Relaxed point defects in Mg2SeS (R-3m)

Each is one defect in a periodic cell, named by the atoms that it adds and removes. Nearby atoms may have rearranged, and its site needn't be the most stable one. Unless it was free, the lattice is the bulk crystal's, which may come from another functional.

One Mg vacancy (Mg23S12Se12), relaxed in r2SCAN+rVV10:
47
Lattice="-7.5277 2.1731 -6.1491 -1.8819 -7.6057 -6.1491 -9.4097 1.0865 6.1491" pbc="T T T"
S -9.384 -3.159 -9.314
Mg -7.602 -2.133 -7.897
Mg -5.686 -5.56 -7.8
Mg -11.213 -2.215 -7.735
Se -7.889 -4.866 -6.263
Se -15.068 -4.359 -6.18
Se -3.865 -4.377 -6.155
Se -5.724 -1.246 -6.172
Se -9.346 -1.149 -6.163
Se -11.409 -4.244 -6.086
Mg -13.222 -3.265 -4.559
Mg -9.471 -3.317 -4.563
Mg -11.268 -0.03 -4.568
Mg -3.696 -6.558 -4.469
Mg -16.969 -3.316 -4.491
Mg -7.52 0.045 -4.487
Mg -5.519 -3.222 -4.401
Mg -7.395 -6.607 -4.336
S -5.525 0.979 -3.205
S -13.147 -5.449 -3.054
S -5.623 -5.406 -3.054
S -15.098 -2.234 -3.051
S -11.35 -2.202 -3.067
S -7.529 -2.194 -3.101
S -9.503 1.021 -3.134
S -9.402 -5.402 -3.012
S -3.698 -2.173 -3.039
S -13.201 1.05 -3.03
Mg -9.504 -1.073 -1.763
Mg -11.301 -4.343 -1.579
Mg -7.527 -4.331 -1.569
Mg -13.177 -1.127 -1.568
Mg -1.849 -1.078 -1.579
Mg -5.594 -0.999 -1.625
Mg -15.068 2.159 -1.569
Mg -11.191 2.16 -1.562
Se -7.3 0.624 -0.121
Se -11.275 -6.506 0.004
Se -9.347 -3.113 -0.02
Se -5.688 -3.146 0.001
Se -11.234 -0.009 0.017
Se -3.711 -0.031 0.032
Mg -11.295 -2.185 1.588
Mg -13.138 1.072 1.575
Mg -9.385 1.217 1.607
Mg -7.495 -2.266 1.716
S -9.339 -1.017 3.022

One Mg vacancy (Mg23S12Se12, charge +2), loosely relaxed in r2SCAN+rVV10:
47
Lattice="-7.5277 2.1731 -6.1491 -1.8819 -7.6057 -6.1491 -9.4097 1.0865 6.1491" pbc="T T T"
S -9.337 -3.182 -9.219
Mg -5.491 -5.54 -7.841
Mg -11.23 -2.124 -7.765
Mg -7.532 -2 -7.844
Se -9.091 -5.255 -7.281
Se -11.125 -4.357 -6.201
Se -3.822 -4.355 -6.097
Se -18.752 -4.317 -6.146
Se -14.944 -4.33 -6.137
Se -9.337 -1.153 -6.138
Se -13.141 -1.075 -6.12
Se -5.676 -1.148 -6.094
Mg -11.28 -0.005 -4.56
Mg -3.7 -6.556 -4.475
Mg -16.912 -3.253 -4.525
Mg -7.521 0.06 -4.474
Mg -7.467 -6.66 -4.385
Mg -13.248 -3.181 -4.422
Mg -9.495 -3.151 -4.384
Mg -5.455 -3.16 -4.383
S -9.521 1.014 -3.165
S -13.069 -5.41 -3.093
S -9.323 -5.392 -3.138
S -5.639 -5.395 -3.106
S -7.484 -2.2 -3.104
S -5.533 1.095 -3.073
S -11.342 -2.187 -3.025
S -3.661 -2.121 -3.012
S -13.203 1.04 -3.027
S -15.096 -2.21 -2.943
Mg -11.255 -4.321 -1.553
Mg -7.491 -4.334 -1.592
Mg -5.567 -1.067 -1.615
Mg -9.411 -1.02 -1.642
Mg -11.229 2.127 -1.642
Mg -13.158 -1.084 -1.494
Mg -1.812 -1.053 -1.544
Mg -15.007 2.175 -1.55
Se -9.333 -3.18 0.013
Se -11.244 0.021 0.016
Se -7.449 0.136 -0.045
Se -3.778 0.082 0.013
Mg -11.238 -2.13 1.585
Mg -13.103 1.099 1.583
Mg -9.382 1.095 1.643
Mg -7.491 -2.291 1.728
S -9.33 -1.019 3.055

One Mg vacancy (Mg49S25Se25, charge -2), relaxed in r2SCAN+rVV10:
99
Lattice="-9.4097 -5.4327 6.1491 0 10.8653 6.1491 -9.4097 5.4327 -6.1491" pbc="T T T"
S -11.382 4.295 -3.133
S -7.432 4.295 -3.133
S -9.407 7.716 -3.133
Mg -15.047 2.179 -1.6
Mg -3.768 2.179 -1.6
Mg -11.249 2.258 -1.589
Mg -7.567 2.259 -1.589
Mg -13.08 5.429 -1.589
Mg -5.735 5.43 -1.589
Mg -11.238 8.618 -1.589
Mg -7.576 8.618 -1.589
Mg -9.407 11.947 -1.6
Se -15.056 0.016 -0.014
Se -11.298 0.004 -0.004
Se -7.517 0.004 -0.005
Se -3.759 0.016 -0.013
Se -9.408 3.225 0.048
Se -16.925 3.253 -0.013
Se -13.184 3.255 0.013
Se -5.63 3.255 0.013
Se -1.89 3.252 -0.013
Se -11.322 6.54 0.048
Se -7.493 6.54 0.048
Se -9.407 9.796 0.014
Se -11.276 13.037 -0.013
Se -7.539 13.037 -0.013
Mg -11.254 4.37 1.541
Mg -7.561 4.369 1.54
Mg -9.407 7.567 1.54
Mg -13.174 1.083 1.602
Mg -9.407 1.128 1.576
Mg -5.641 1.083 1.602
Mg -15.06 4.35 1.602
Mg -3.754 4.35 1.602
Mg -13.138 7.589 1.576
Mg -5.677 7.589 1.576
Mg -11.294 10.874 1.602
Mg -7.521 10.874 1.602
Mg -16.985 1.06 1.679
Mg -1.829 1.06 1.681
Mg -9.407 14.186 1.681
S -13.156 -1.082 3.075
S -9.407 -1.074 3.07
S -5.659 -1.082 3.075
S -15.052 2.176 3.074
S -11.303 2.18 3.093
S -7.512 2.18 3.093
S -3.763 2.176 3.074
S -16.926 5.447 3.075
S -13.175 5.422 3.094
S -9.407 5.436 3.104
S -5.64 5.422 3.093
S -1.889 5.448 3.076
S -15.045 8.69 3.069
S -11.279 8.705 3.093
S -7.536 8.705 3.093
S -3.769 8.69 3.069
S -13.178 11.94 3.075
S -5.637 11.94 3.076
S -9.407 11.954 3.074
Mg -9.407 3.257 4.547
Mg -11.294 6.525 4.547
Mg -7.521 6.525 4.547
Mg -9.408 -3.249 4.561
Mg -11.3 -0.002 4.553
Mg -7.515 -0.001 4.553
Mg -13.181 3.257 4.557
Mg -5.634 3.257 4.557
Mg -15.062 6.514 4.554
Mg -3.753 6.515 4.553
Mg -16.928 9.777 4.561
Mg -13.169 9.792 4.553
Mg -9.407 9.793 4.557
Mg -5.646 9.792 4.553
Mg -1.887 9.777 4.562
Se -13.167 1.081 6.144
Se -5.647 1.081 6.144
Se -15.058 4.356 6.144
Se -3.756 4.356 6.144
Se -9.407 1.086 6.153
Se -11.29 4.348 6.158
Se -7.525 4.348 6.157
Se -13.174 7.61 6.153
Se -9.408 7.61 6.157
Se -5.641 7.61 6.153
Mg -9.408 -1.098 7.746
Mg -11.301 2.164 7.747
Mg -7.514 2.164 7.747
Mg -13.187 5.431 7.747
Mg -9.407 5.436 7.75
Mg -5.628 5.431 7.747
Mg -15.066 8.702 7.746
Mg -11.294 8.71 7.747
Mg -7.521 8.71 7.747
Mg -3.749 8.702 7.746
S -9.408 3.266 9.22
S -11.286 6.52 9.22
S -7.529 6.52 9.22
Se -9.407 5.435 12.29

One Mg vacancy (Mg23S12Se12, charge +2), relaxed in HSE06:
47
Lattice="-7.5277 2.1731 -6.1491 -1.8819 -7.6057 -6.1491 -9.4097 1.0865 6.1491" pbc="T T T"
S -9.34 -3.148 -9.246
Mg -5.49 -5.559 -7.851
Mg -7.55 -1.989 -7.853
Mg -11.214 -2.12 -7.783
Se -9.133 -5.281 -7.209
Se -11.119 -4.364 -6.213
Se -3.832 -4.358 -6.106
Se -18.752 -4.316 -6.15
Se -14.926 -4.326 -6.148
Se -9.339 -1.154 -6.131
Se -5.684 -1.154 -6.105
Se -13.135 -1.073 -6.117
Mg -11.273 0.001 -4.558
Mg -3.689 -6.545 -4.469
Mg -16.927 -3.263 -4.51
Mg -7.505 0.065 -4.468
Mg -7.464 -6.659 -4.374
Mg -13.271 -3.169 -4.404
Mg -5.45 -3.156 -4.385
Mg -9.491 -3.147 -4.373
S -9.513 1.019 -3.163
S -13.06 -5.409 -3.099
S -9.322 -5.391 -3.143
S -5.635 -5.395 -3.109
S -7.483 -2.197 -3.108
S -5.505 1.075 -3.099
S -11.344 -2.191 -3.022
S -3.657 -2.119 -3.009
S -13.208 1.038 -3.024
S -15.107 -2.214 -2.94
Mg -7.484 -4.33 -1.6
Mg -5.555 -1.057 -1.633
Mg -9.417 -1.015 -1.649
Mg -11.229 2.119 -1.65
Mg -11.257 -4.319 -1.547
Mg -13.16 -1.086 -1.481
Mg -1.814 -1.055 -1.539
Mg -15.007 2.174 -1.545
Se -7.451 0.146 -0.062
Se -9.321 -3.166 0.002
Se -11.246 0.019 0.024
Se -3.78 0.082 0.02
Mg -11.244 -2.149 1.583
Mg -13.122 1.103 1.581
Mg -7.49 -2.316 1.745
Mg -9.385 1.093 1.654
S -9.324 -1.012 3.049

One Mg vacancy (Mg23S12Se12, charge -2), relaxed in HSE06:
47
Lattice="-7.5277 2.1731 -6.1491 -1.8819 -7.6057 -6.1491 -9.4097 1.0865 6.1491" pbc="T T T"
S -9.397 -3.154 -9.302
Mg -5.717 -5.437 -7.754
Mg -11.237 -2.238 -7.751
Mg -7.563 -2.24 -7.754
Se -15.059 -4.341 -6.169
Se -9.389 -1.084 -6.155
Se -11.328 -4.328 -6.099
Se -7.481 -4.323 -6.096
Se -7.53 2.168 -6.148
Mg -7.551 -6.507 -4.605
Mg -13.143 -3.278 -4.577
Mg -9.408 -3.291 -4.604
Mg -5.659 -3.273 -4.575
Mg -3.72 -6.545 -4.473
Mg -16.97 -3.283 -4.497
Mg -11.283 -0.001 -4.546
Mg -7.526 0.046 -4.473
S -5.546 1.038 -3.153
S -13.154 -5.448 -3.061
S -9.393 -5.428 -3.062
S -5.645 -5.446 -3.068
S -15.043 -2.17 -3.102
S -11.287 -2.184 -3.06
S -7.533 -2.171 -3.069
S -3.78 -2.186 -3.076
S -9.505 1.028 -3.135
S -13.176 1.091 -3.064
Mg -11.288 -4.345 -1.606
Mg -7.51 -4.339 -1.593
Mg -13.18 -1.093 -1.608
Mg -1.895 -1.097 -1.612
Mg -9.373 -1.027 -1.595
Mg -5.671 -1.012 -1.602
Mg -15.049 2.169 -1.605
Mg -11.219 2.168 -1.595
Se -13.17 -3.278 -0.029
Se -9.405 -3.271 -0.02
Se -5.618 -3.247 -0.02
Se -15.068 0.005 -0.026
Se -11.309 -0.015 0.014
Se -7.526 -0.047 0.05
Se -3.75 0.009 -0.003
Mg -11.294 -2.185 1.601
Mg -7.526 -2.144 1.573
Mg -13.181 1.085 1.601
Mg -9.374 1.102 1.56
S -9.411 -1.067 3.089

One Mg vacancy (Mg23S12Se12, charge -1, atomic moments summing to 0.7 μB), relaxed in HSE06:
47
Lattice="-7.5277 2.1731 -6.1491 -1.8819 -7.6057 -6.1491 -9.4097 1.0865 6.1491" pbc="T T T"
S -9.412 -3.158 -9.315
Mg -5.703 -5.476 -7.825
Mg -7.589 -2.209 -7.825
Mg -11.231 -2.229 -7.747
Se -15.033 -4.376 -6.178
Se -7.539 -4.358 -6.161
Se -3.849 -4.362 -6.172
Se -5.7 -1.162 -6.169
Se -9.382 -1.095 -6.153
Se -11.272 -4.345 -6.121
Mg -13.132 -3.27 -4.581
Mg -11.289 -0.003 -4.56
Mg -3.721 -6.555 -4.475
Mg -7.521 -6.543 -4.539
Mg -16.966 -3.284 -4.504
Mg -9.424 -3.25 -4.538
Mg -5.604 -3.242 -4.458
Mg -7.532 0.049 -4.476
S -5.556 1.024 -3.162
S -13.142 -5.445 -3.069
S -9.384 -5.425 -3.06
S -5.651 -5.435 -3.071
S -15.056 -2.178 -3.117
S -11.303 -2.183 -3.054
S -7.527 -2.182 -3.074
S -3.757 -2.173 -3.062
S -9.512 1.021 -3.141
S -13.185 1.076 -3.054
Mg -11.297 -4.346 -1.607
Mg -7.526 -4.347 -1.578
Mg -13.2 -1.105 -1.619
Mg -1.885 -1.092 -1.595
Mg -9.383 -1.019 -1.608
Mg -5.66 -1.014 -1.597
Mg -15.055 2.159 -1.605
Mg -11.215 2.154 -1.609
Se -5.621 -3.25 -0.026
Se -9.423 -3.235 -0.024
Se -11.315 -0.017 0.013
Se -7.511 0.012 0.028
Se -3.754 0.021 -0.005
Mg -11.296 -2.18 1.607
Mg -7.512 -2.138 1.568
Mg -13.178 1.081 1.606
Mg -9.372 1.103 1.575
S -9.402 -1.061 3.081
Se -9.41 1.083 6.142

One Mg vacancy (Mg23S12Se12), relaxed in HSE06:
47
Lattice="-7.5277 2.1731 -6.1491 -1.8819 -7.6057 -6.1491 -9.4097 1.0865 6.1491" pbc="T T T"
S -9.384 -3.155 -9.321
Mg -7.601 -2.114 -7.907
Mg -5.685 -5.567 -7.795
Mg -11.205 -2.212 -7.731
Se -7.9 -4.885 -6.267
Se -15.073 -4.361 -6.189
Se -3.872 -4.375 -6.155
Se -5.728 -1.255 -6.172
Se -9.339 -1.153 -6.157
Se -18.804 -4.331 -6.138
Se -11.41 -4.242 -6.087
Mg -13.229 -3.267 -4.566
Mg -9.469 -3.325 -4.56
Mg -11.275 -0.03 -4.571
Mg -3.7 -6.558 -4.474
Mg -16.963 -3.314 -4.493
Mg -7.516 0.04 -4.484
Mg -5.515 -3.217 -4.399
Mg -7.392 -6.612 -4.33
S -5.515 0.979 -3.214
S -13.146 -5.45 -3.051
S -11.358 -2.202 -3.069
S -7.528 -2.196 -3.101
S -9.511 1.014 -3.135
S -9.404 -5.403 -3.004
S -5.617 -5.401 -3.049
S -15.095 -2.238 -3.043
S -3.699 -2.173 -3.036
S -13.204 1.045 -3.02
Mg -9.512 -1.083 -1.773
Mg -11.3 -4.34 -1.573
Mg -7.528 -4.328 -1.567
Mg -13.174 -1.126 -1.555
Mg -1.846 -1.078 -1.576
Mg -5.594 -0.992 -1.622
Mg -15.072 2.155 -1.566
Mg -11.191 2.159 -1.558
Se -7.301 0.652 -0.129
Se -9.345 -3.1 -0.025
Se -5.688 -3.139 -0.005
Se -11.225 -0.012 0.018
Se -3.705 -0.034 0.031
Mg -11.298 -2.188 1.581
Mg -13.135 1.072 1.567
Mg -9.383 1.222 1.608
Mg -7.493 -2.278 1.721
S -9.338 -1.012 3.013
